Relaxed structures from a DFT study of interstitial Ge in Ge (Fd-3m)

They can include metastable forms and reference structures, such as a clean host or a free molecule. Learned potentials proposed many of the starting structures, and made any amorphous part.

A periodic cell (Ge257, charge +2), relaxed in r2SCAN:
257
Lattice="-11.352 11.352 11.352 11.352 -11.352 11.352 11.352 11.352 -11.352" pbc="T T T"
Ge 9.921 9.944 -7.084
Ge 12.771 7.095 -7.013
Ge 8.503 11.362 -5.666
Ge 8.484 5.685 -5.646
Ge 14.215 5.65 -5.644
Ge 11.326 8.539 -5.644
Ge 7.093 9.93 -4.255
Ge 7.077 4.249 -4.24
Ge 12.765 4.249 -4.239
Ge 9.925 7.089 -4.239
Ge 8.514 2.839 -2.833
Ge 14.192 2.832 -2.83
Ge 5.667 5.679 -2.83
Ge 11.351 5.675 -2.827
Ge 8.508 8.517 -2.83
Ge 5.675 11.347 -2.837
Ge 4.343 15.522 -1.506
Ge 7.097 1.421 -1.416
Ge 12.769 1.416 -1.415
Ge 18.429 1.436 -1.427
Ge 4.252 4.259 -1.415
Ge 9.931 4.255 -1.413
Ge 15.604 4.261 -1.417
Ge 1.419 7.095 -1.419
Ge 7.092 7.093 -1.415
Ge 12.771 7.095 -1.412
Ge 4.258 9.926 -1.421
Ge 9.937 9.928 -1.417
Ge 7.112 12.753 -1.427
Ge 2.922 16.943 -0.085
Ge 2.863 0.032 -0.026
Ge 8.522 0.006 -0.003
Ge 14.188 -0.001 0.002
Ge 19.836 0.029 0.009
Ge -0.001 2.849 -0.001
Ge 5.682 2.846 -0.003
Ge 11.354 2.838 0.001
Ge 17.019 2.846 0.003
Ge 2.837 5.678 0
Ge 8.514 5.678 0.001
Ge 14.189 5.676 0.002
Ge 0 8.511 0
Ge 5.675 8.512 0.002
Ge 11.352 8.513 0.002
Ge 2.838 11.34 -0.001
Ge 8.522 11.343 0.003
Ge 5.705 14.16 0.009
Ge 7.113 -1.412 1.424
Ge 12.771 -1.42 1.419
Ge 18.428 -1.412 1.413
Ge 1.419 -1.337 1.419
Ge 4.264 1.437 1.424
Ge 9.937 1.421 1.42
Ge 15.604 1.421 1.417
Ge 1.419 4.264 1.419
Ge 7.097 4.261 1.42
Ge 12.771 4.257 1.419
Ge -1.419 7.095 1.419
Ge 4.256 7.095 1.419
Ge 9.933 7.095 1.419
Ge 1.419 9.926 1.419
Ge 7.097 9.928 1.417
Ge 4.264 12.752 1.413
Ge 1.419 15.526 1.419
Ge 1.419 18.447 1.419
Ge 8.525 -2.838 2.838
Ge 14.187 -2.839 2.837
Ge 5.705 0.029 2.828
Ge 11.353 -0.001 2.836
Ge 17.019 0.006 2.841
Ge 2.838 2.849 2.838
Ge 8.522 2.846 2.834
Ge 14.187 2.838 2.836
Ge 0 5.678 2.837
Ge 5.675 5.677 2.835
Ge 11.352 5.676 2.835
Ge 2.837 8.511 2.837
Ge 8.514 8.511 2.836
Ge -0.001 11.34 2.838
Ge 5.682 11.343 2.841
Ge 2.922 -2.753 2.923
Ge 19.834 -2.813 2.863
Ge -0.026 0.032 2.863
Ge 2.863 14.158 2.863
Ge -0.085 16.943 2.922
Ge 12.771 7.095 4.25
Ge 7.113 -4.252 4.264
Ge 12.771 -4.257 4.256
Ge 18.428 -4.263 4.264
Ge 9.939 -1.418 4.258
Ge 15.606 -1.424 4.252
Ge 4.344 -1.332 4.344
Ge 1.424 1.437 4.264
Ge 7.112 1.436 4.264
Ge 12.772 1.416 4.252
Ge 18.445 1.421 4.254
Ge -1.415 4.259 4.252
Ge 4.258 4.263 4.258
Ge 9.937 4.261 4.254
Ge 15.61 4.255 4.25
Ge 1.419 7.095 4.256
Ge 7.092 7.096 4.252
Ge -1.421 9.926 4.258
Ge 4.252 9.93 4.252
Ge 9.931 9.934 4.25
Ge 1.413 12.752 4.264
Ge 7.096 12.769 4.254
Ge -1.506 15.522 4.344
Ge 4.268 15.597 4.268
Ge 8.522 -5.679 5.682
Ge 14.188 -5.674 5.675
Ge 5.705 -2.848 5.706
Ge 11.353 -2.841 5.675
Ge 17.019 -2.835 5.682
Ge 2.828 0.029 5.706
Ge 8.518 -0.001 5.675
Ge 14.186 -0.009 5.668
Ge -0.003 2.846 5.682
Ge 5.675 2.843 5.675
Ge 11.349 2.832 5.667
Ge 17.027 2.839 5.671
Ge -2.83 5.679 5.667
Ge 2.835 5.677 5.675
Ge 8.508 5.673 5.667
Ge 14.19 5.675 5.664
Ge 0.002 8.512 5.675
Ge 5.667 8.51 5.667
Ge 11.351 8.514 5.664
Ge -2.838 11.347 5.675
Ge 2.841 11.343 5.682
Ge 8.514 11.351 5.671
Ge 0.009 14.16 5.706
Ge 5.686 14.179 5.686
Ge 7.097 -7.092 7.097
Ge 12.769 -7.091 7.092
Ge 4.264 -4.252 7.113
Ge 9.937 -4.256 7.097
Ge 15.604 -4.259 7.097
Ge 1.424 -1.412 7.113
Ge 7.112 -1.412 7.112
Ge 12.772 -1.424 7.092
Ge -1.416 1.421 7.097
Ge 4.264 1.436 7.112
Ge 9.936 1.417 7.093
Ge 15.616 1.401 7.077
Ge -4.24 4.249 7.077
Ge 12.776 4.249 7.076
Ge 1.42 4.261 7.097
Ge 7.093 4.26 7.093
Ge -1.415 7.093 7.092
Ge 4.252 7.096 7.092
Ge 9.925 7.1 7.076
Ge -4.255 9.93 7.093
Ge 1.417 9.928 7.097
Ge 7.077 9.94 7.077
Ge -1.427 12.753 7.112
Ge 4.253 12.769 7.097
Ge 8.515 -8.509 8.515
Ge 14.192 -8.506 8.508
Ge 5.682 -5.679 8.522
Ge 11.354 -5.675 8.514
Ge 2.838 -2.838 8.525
Ge 8.522 -2.842 8.522
Ge 14.187 -2.84 8.514
Ge -0.003 0.006 8.522
Ge 5.675 -0.001 8.519
Ge 11.349 -0.009 8.508
Ge -2.834 2.839 8.515
Ge 2.834 2.846 8.522
Ge 8.503 2.827 8.503
Ge 14.18 2.808 8.484
Ge -5.647 5.685 8.484
Ge 0.001 5.678 8.514
Ge 5.667 5.673 8.508
Ge 11.326 5.65 8.482
Ge -2.83 8.517 8.508
Ge 2.836 8.511 8.514
Ge 8.484 8.504 8.484
Ge 0.003 11.343 8.522
Ge -5.666 11.362 8.503
Ge 5.671 11.351 8.515
Ge 9.846 10.02 9.846
Ge 12.765 -9.915 9.926
Ge 9.931 -7.089 9.931
Ge 7.097 -4.256 9.937
Ge 4.258 -1.418 9.939
Ge 9.937 -1.422 9.937
Ge 1.42 1.421 9.937
Ge 7.093 1.417 9.936
Ge 12.776 1.4 9.925
Ge 9.921 4.245 9.921
Ge -1.413 4.255 9.931
Ge 4.254 4.261 9.937
Ge -4.239 7.089 9.926
Ge 1.419 7.095 9.933
Ge 7.076 7.1 9.926
Ge 12.771 7.095 9.85
Ge -7.084 9.944 9.921
Ge -1.417 9.928 9.937
Ge 4.25 9.934 9.931
Ge 8.508 -0.009 11.349
Ge 5.667 2.832 11.349
Ge 11.326 2.806 11.326
Ge 8.482 5.65 11.326
Ge -5.644 8.539 11.326
Ge 11.267 8.598 11.267
Ge 8.514 -5.675 11.354
Ge 5.675 -2.841 11.353
Ge 2.835 -0.001 11.353
Ge 0.001 2.838 11.354
Ge -2.827 5.675 11.351
Ge 2.835 5.676 11.352
Ge 0.002 8.513 11.352
Ge 5.664 8.514 11.351
Ge 9.925 -9.915 12.765
Ge 7.092 -7.091 12.769
Ge 4.256 -4.257 12.771
Ge 1.419 -1.42 12.771
Ge 7.092 -1.424 12.772
Ge -1.415 1.416 12.769
Ge 4.252 1.416 12.772
Ge 9.925 1.4 12.776
Ge -4.239 4.249 12.765
Ge 7.076 4.249 12.776
Ge 1.419 4.257 12.771
Ge -7.013 7.095 12.771
Ge -1.412 7.095 12.771
Ge 4.25 7.095 12.771
Ge 9.85 7.095 12.771
Ge 8.508 -8.506 14.193
Ge 5.675 -5.674 14.188
Ge 2.837 -2.839 14.187
Ge 8.514 -2.84 14.187
Ge 0.002 -0.001 14.188
Ge 5.667 -0.009 14.186
Ge -2.83 2.832 14.193
Ge 2.836 2.838 14.188
Ge 8.484 2.808 14.18
Ge -5.644 5.65 14.215
Ge 0.002 5.676 14.189
Ge 5.664 5.675 14.19
Ge 7.097 -4.259 15.604
Ge 4.252 -1.424 15.606
Ge 1.417 1.421 15.604
Ge 7.077 1.401 15.616
Ge -1.417 4.261 15.604
Ge 4.25 4.255 15.61
Ge 5.682 -2.835 17.019
Ge 2.841 0.006 17.019
Ge 0.003 2.846 17.019
Ge 5.671 2.839 17.027
Ge 4.264 -4.263 18.428
Ge 1.413 -1.412 18.428
Ge -1.427 1.436 18.429
Ge 4.253 1.421 18.445
Ge 2.863 -2.813 19.834
Ge 0.009 0.029 19.836

A periodic cell (Ge257), relaxed in r2SCAN:
257
Lattice="-11.352 11.352 11.352 11.352 -11.352 11.352 11.352 11.352 -11.352" pbc="T T T"
Ge 12.775 7.091 -7.075
Ge 9.928 9.937 -7.075
Ge 14.195 5.67 -5.664
Ge 11.351 8.514 -5.663
Ge 8.508 11.358 -5.664
Ge 5.677 14.188 -5.679
Ge 7.091 4.253 -4.251
Ge 12.765 4.252 -4.254
Ge 9.925 7.088 -4.258
Ge 7.09 9.928 -4.254
Ge 2.851 14.168 -2.852
Ge 8.512 2.835 -2.835
Ge 14.183 2.84 -2.838
Ge 5.672 5.674 -2.835
Ge 11.348 5.675 -2.839
Ge 2.828 8.514 -2.83
Ge 8.513 8.51 -2.839
Ge 5.677 11.346 -2.838
Ge 18.354 1.512 -1.453
Ge 4.349 15.516 -1.454
Ge 1.498 18.367 -1.499
Ge 7.094 1.418 -1.416
Ge 12.766 1.42 -1.418
Ge 4.255 4.256 -1.416
Ge 9.931 4.256 -1.418
Ge 15.576 4.29 -1.424
Ge 1.413 7.095 -1.415
Ge 7.094 7.093 -1.418
Ge 12.761 7.105 -1.423
Ge 4.257 9.929 -1.418
Ge 9.942 9.923 -1.423
Ge 7.127 12.738 -1.424
Ge 1.425 12.763 -1.425
Ge 19.766 0.1 -0.083
Ge 2.937 16.928 -0.083
Ge 8.515 0 0
Ge 14.185 0.003 0
Ge 5.681 2.843 0.003
Ge 11.35 2.84 0
Ge 16.975 2.891 0.003
Ge 2.838 5.677 0
Ge 8.515 5.678 0
Ge 14.169 5.696 -0.001
Ge -0.001 8.514 0.004
Ge 5.677 8.512 0
Ge 11.351 8.514 0.001
Ge 2.841 11.347 0
Ge 8.533 11.332 -0.001
Ge 5.728 14.137 0.003
Ge 0.008 14.177 0.001
Ge 0.906 18.96 0.789
Ge 7.099 -1.418 1.419
Ge 12.769 -1.418 1.418
Ge 18.424 -1.375 1.392
Ge 4.265 1.427 1.425
Ge 9.932 1.42 1.419
Ge 15.593 1.433 1.417
Ge 21.24 1.442 1.392
Ge 1.42 4.262 1.419
Ge 7.099 4.262 1.422
Ge 12.764 4.263 1.419
Ge -1.42 7.096 1.418
Ge 4.257 7.095 1.419
Ge 9.933 7.096 1.42
Ge 1.419 9.932 1.418
Ge 7.1 9.927 1.419
Ge -1.421 12.766 1.419
Ge 4.27 12.756 1.417
Ge 1.463 15.586 1.392
Ge 4.279 18.403 1.392
Ge 1.535 -1.303 1.534
Ge -1.536 18.331 1.534
Ge 8.516 -2.837 2.836
Ge 5.687 0.005 2.841
Ge 11.351 -0.001 2.835
Ge 17.01 0.013 2.837
Ge 2.843 2.85 2.841
Ge 8.519 2.842 2.839
Ge 14.18 2.845 2.839
Ge 0.001 5.679 2.836
Ge 5.679 5.682 2.839
Ge 11.349 5.678 2.84
Ge 2.836 8.513 2.835
Ge 8.516 8.512 2.84
Ge -0.002 11.349 2.836
Ge 5.682 11.343 2.839
Ge 2.85 14.172 2.837
Ge 2.905 -2.874 2.876
Ge 19.797 -2.802 2.876
Ge -0.037 0.068 2.876
Ge 0.036 16.96 2.876
Ge 7.099 -4.253 4.255
Ge 12.769 -4.257 4.256
Ge 18.405 -4.267 4.286
Ge 4.298 -1.409 4.286
Ge 9.934 -1.419 4.256
Ge 15.604 -1.423 4.255
Ge 7.101 1.426 4.258
Ge 12.769 1.415 4.252
Ge 18.445 1.42 4.253
Ge 1.429 1.46 4.286
Ge -1.415 4.262 4.255
Ge 4.264 4.264 4.258
Ge 9.936 4.257 4.259
Ge 15.609 4.257 4.255
Ge -4.253 7.097 4.252
Ge 1.419 7.096 4.256
Ge 7.095 7.099 4.259
Ge 12.771 7.094 4.258
Ge -1.42 9.932 4.256
Ge 4.252 9.931 4.252
Ge 9.932 9.934 4.258
Ge 1.414 12.766 4.255
Ge 7.094 12.771 4.255
Ge -1.43 15.568 4.286
Ge 4.258 15.608 4.253
Ge 8.516 -5.668 5.669
Ge 14.187 -5.676 5.675
Ge 5.699 -2.836 5.696
Ge 11.351 -2.838 5.675
Ge 17.003 -2.84 5.696
Ge 2.846 0.009 5.678
Ge 8.516 0 5.675
Ge 14.187 -0.008 5.669
Ge 5.677 2.839 5.678
Ge 11.355 2.829 5.671
Ge 0.001 2.862 5.696
Ge -2.831 5.678 5.669
Ge 2.837 5.678 5.675
Ge 8.513 5.675 5.674
Ge 14.192 5.674 5.674
Ge -5.667 8.511 5.671
Ge -0.001 8.514 5.674
Ge 5.666 8.517 5.671
Ge 11.351 8.514 5.675
Ge -2.838 11.35 5.675
Ge 2.83 11.35 5.669
Ge 8.511 11.354 5.674
Ge -5.678 14.189 5.678
Ge -0.002 14.166 5.696
Ge 5.674 14.192 5.673
Ge -2.847 17.019 5.678
Ge 7.09 -7.079 7.081
Ge 12.768 -7.092 7.093
Ge 4.261 -4.252 7.098
Ge 9.934 -4.255 7.094
Ge 15.592 -4.26 7.109
Ge 1.426 -1.412 7.094
Ge 7.11 -1.416 7.109
Ge 12.769 -1.421 7.094
Ge -1.414 1.424 7.098
Ge 4.26 1.423 7.101
Ge 9.934 1.416 7.093
Ge 15.613 1.403 7.081
Ge 12.78 4.24 7.085
Ge -4.242 4.252 7.081
Ge 1.421 4.273 7.109
Ge 7.096 4.259 7.096
Ge -7.079 7.086 7.085
Ge -1.418 7.096 7.094
Ge 4.253 7.097 7.093
Ge 9.931 7.094 7.091
Ge -4.255 9.931 7.093
Ge 1.416 9.932 7.094
Ge 7.078 9.942 7.085
Ge -7.097 12.769 7.096
Ge -1.423 12.755 7.109
Ge 4.241 12.776 7.081
Ge 8.5 -8.492 8.5
Ge 14.189 -8.51 8.511
Ge 5.674 -5.67 8.514
Ge 11.35 -5.673 8.512
Ge 2.838 -2.834 8.513
Ge 8.523 -2.838 8.522
Ge 0.003 0.001 8.513
Ge 5.678 0.002 8.517
Ge 11.352 -0.003 8.512
Ge -2.832 2.836 8.514
Ge 2.839 2.841 8.517
Ge 8.514 2.834 8.511
Ge -5.654 5.662 8.5
Ge 0 5.685 8.522
Ge 5.672 5.677 8.511
Ge 11.351 5.655 8.489
Ge -2.836 8.513 8.512
Ge 2.835 8.515 8.512
Ge 8.493 8.514 8.489
Ge -0.001 11.342 8.522
Ge -5.673 11.351 8.511
Ge 5.653 11.366 8.5
Ge 12.757 -9.918 9.925
Ge 9.925 -7.087 9.927
Ge 7.094 -4.253 9.934
Ge 4.257 -1.417 9.934
Ge 9.938 -1.419 9.937
Ge 1.42 1.42 9.934
Ge 7.096 1.42 9.936
Ge 9.946 4.242 9.925
Ge -1.415 4.256 9.934
Ge 4.257 4.258 9.936
Ge -4.25 7.088 9.927
Ge 1.419 7.1 9.937
Ge 7.079 7.109 9.925
Ge -7.081 9.919 9.925
Ge -1.42 9.928 9.937
Ge 4.249 9.94 9.927
Ge 9.853 10.013 9.853
Ge 8.486 5.649 11.313
Ge -8.487 11.379 11.313
Ge 11.343 -8.501 11.353
Ge 8.51 -5.671 11.352
Ge 5.674 -2.836 11.352
Ge 2.836 -0.002 11.352
Ge 8.513 -0.001 11.351
Ge 0.001 2.836 11.352
Ge 5.67 2.833 11.355
Ge -2.834 5.673 11.352
Ge 2.836 5.676 11.352
Ge -5.663 8.505 11.353
Ge -0.001 8.514 11.356
Ge 5.662 8.523 11.353
Ge 10.446 9.42 12.141
Ge 7.081 -7.08 12.769
Ge 4.25 -4.251 12.771
Ge 1.418 -1.42 12.772
Ge 7.094 -1.419 12.771
Ge -1.414 1.413 12.77
Ge 4.252 1.414 12.774
Ge -4.242 4.243 12.769
Ge 7.086 4.249 12.777
Ge 1.418 4.256 12.771
Ge -1.419 7.094 12.77
Ge 4.252 7.094 12.771
Ge 8.501 -8.496 14.189
Ge 5.669 -5.667 14.191
Ge 2.835 -2.836 14.192
Ge 8.515 -2.837 14.187
Ge 0.001 -0.002 14.192
Ge 5.671 -0.006 14.191
Ge -2.829 2.831 14.191
Ge 2.832 2.834 14.191
Ge 8.508 2.826 14.193
Ge -5.659 5.663 14.189
Ge 0 5.677 14.187
Ge 5.664 5.671 14.193
Ge 2.835 8.513 14.188
Ge 4.256 -1.423 15.611
Ge 1.414 1.419 15.611
Ge 7.087 1.412 15.61
Ge 4.25 4.25 15.61
Ge -1.418 4.261 15.604
Ge 2.838 0.001 17.026
Ge -0.004 2.847 17.023
Ge 1.419 -1.418 18.443
Ge -1.429 1.436 18.437
Ge 2.858 -2.838 19.841
Ge 0 0.021 19.841
